Relaxed point defects in Hf9Os4B (P63/mmc)

Each is one defect in a periodic cell, named by the atoms that it adds and removes. Nearby atoms may have rearranged, and its site needn't be the most stable one. Unless it was free, the lattice is the bulk crystal's, which may come from another functional.

One interstitial O atom (B2Hf18OOs8), relaxed in r2SCAN with the lattice free:
29
Lattice="4.1685 -7.22 0 4.1685 7.22 0 0 0 8.559" pbc="T T T"
Os 0.005 -0.002 0.047
Hf 4.174 -4.363 0.537
Hf 2.482 -1.432 0.537
Hf 5.866 -1.432 0.537
B 4.174 -2.409 2.138
Hf 4.174 0.605 2.182
Os 1.419 0.813 2.181
Os 6.929 0.813 2.181
Hf 2.616 3.304 2.182
Hf 5.732 3.304 2.182
Os 4.174 5.586 2.181
Hf 4.174 -4.344 3.807
Hf 2.498 -1.441 3.807
Hf 5.85 -1.441 3.807
Os 0.005 -0.002 4.325
Hf 2.489 1.431 4.831
Hf 5.859 1.431 4.831
Hf 4.174 4.35 4.831
O 4.174 -2.409 5.148
Hf 2.615 -3.309 6.442
Hf 5.732 -3.309 6.442
Hf 4.174 -0.61 6.442
Os 4.174 -5.6 6.468
Os 1.411 -0.814 6.468
Os 6.937 -0.814 6.468
B 4.174 2.404 6.473
Hf 2.491 1.433 8.1
Hf 5.857 1.433 8.1
Hf 4.174 4.347 8.1
